Relaxed structures from a DFT study of gaseous SH(NEtMe); name: (ethylmethylamido)hydridosulfur

They can include metastable forms and fragments. An ion may have rearranged or come apart. Learned potentials proposed many of the starting structures.

The neutral form of SH(NEtMe) (3 C, 9 H, 1 N and 1 S atoms, singlet), relaxed in ωB97X-D3(BJ):
14
pbc="F F F"
S 0.44 -0.309 1.937
H 0.345 -1.652 1.744
C -1.798 0.759 -0.026
C -0.564 0.016 -0.512
N 0.608 0.221 0.344
C 1.847 -0.217 -0.284
H -2.125 0.393 0.958
H -2.627 0.62 -0.738
H -1.589 1.836 0.061
H -0.286 0.381 -1.514
H -0.781 -1.069 -0.617
H 1.851 -1.308 -0.491
H 1.984 0.317 -1.238
H 2.694 0.014 0.377

The cation of SH(NEtMe) (3 C, 9 H, 1 N and 1 S atoms, charge +1, doublet), relaxed in ωB97X-D3(BJ):
14
pbc="F F F"
S 0.724 -0.977 1.844
H -0.541 -1.426 1.964
C -1.483 0.813 -0.125
C -0.668 -0.437 -0.445
N 0.604 -0.461 0.303
C 1.8 0.128 -0.3
H -1.772 0.846 0.936
H -2.402 0.8 -0.729
H -0.929 1.73 -0.37
H -0.394 -0.48 -1.509
H -1.218 -1.358 -0.201
H 2.073 -0.463 -1.188
H 1.575 1.162 -0.601
H 2.63 0.123 0.419

The anion of SH(NEtMe) (3 C, 9 H, 1 N and 1 S atoms, charge -1, doublet), relaxed in ωB97X-D3(BJ):
14
pbc="F F F"
S 0.816 -2.763 1.468
H 0.716 -2.156 2.664
C -1.903 0.865 -0.158
C -0.576 0.159 -0.411
N 0.549 1.033 -0.211
C 1.787 0.335 -0.427
H -1.944 1.24 0.877
H -2.75 0.174 -0.305
H -2.033 1.726 -0.835
H -0.547 -0.258 -1.442
H -0.453 -0.732 0.249
H 1.856 -0.536 0.264
H 1.836 -0.096 -1.45
H 2.646 1.01 -0.283

The neutral form of S(NEtMe) (3 C, 8 H, 1 N and 1 S atoms, doublet), relaxed in ωB97X-D3(BJ):
13
pbc="F F F"
S -1.38 1.961 -0.172
C -0.696 -1.432 -0.326
C -0.435 -0.381 0.749
N -0.158 0.942 0.189
C 1.2 1.19 -0.269
H -0.915 -2.407 0.136
H -1.561 -1.136 -0.939
H 0.173 -1.559 -0.989
H -1.31 -0.28 1.406
H 0.426 -0.671 1.376
H 1.452 0.554 -1.135
H 1.916 0.976 0.542
H 1.288 2.242 -0.566

The cation of S(NEtMe) (3 C, 8 H, 1 N and 1 S atoms, charge +1, singlet), relaxed in ωB97X-D3(BJ):
13
pbc="F F F"
S 0.116 1.936 -0.774
C -0.407 -0.879 -1.628
C -0.114 -0.662 -0.163
N 0.14 0.755 0.227
C 0.421 0.955 1.664
H 0.433 -0.569 -2.267
H -1.315 -0.347 -1.949
H -0.572 -1.955 -1.782
H -0.943 -0.988 0.487
H 0.786 -1.207 0.171
H 1.299 0.347 1.926
H -0.449 0.597 2.234
H 0.605 2.018 1.853

The anion of S(NEtMe) (3 C, 8 H, 1 N and 1 S atoms, charge -1, singlet), relaxed in ωB97X-D3(BJ):
13
pbc="F F F"
S -0.104 -1.122 1.895
C -1.15 1.451 0.304
C -0.44 0.282 -0.367
N 0.584 -0.308 0.477
C 1.389 -1.233 -0.292
H -1.615 1.104 1.238
H -0.427 2.245 0.556
H -1.927 1.874 -0.359
H -1.196 -0.484 -0.668
H 0.048 0.64 -1.297
H 1.861 -0.709 -1.149
H 0.796 -2.092 -0.687
H 2.18 -1.648 0.35
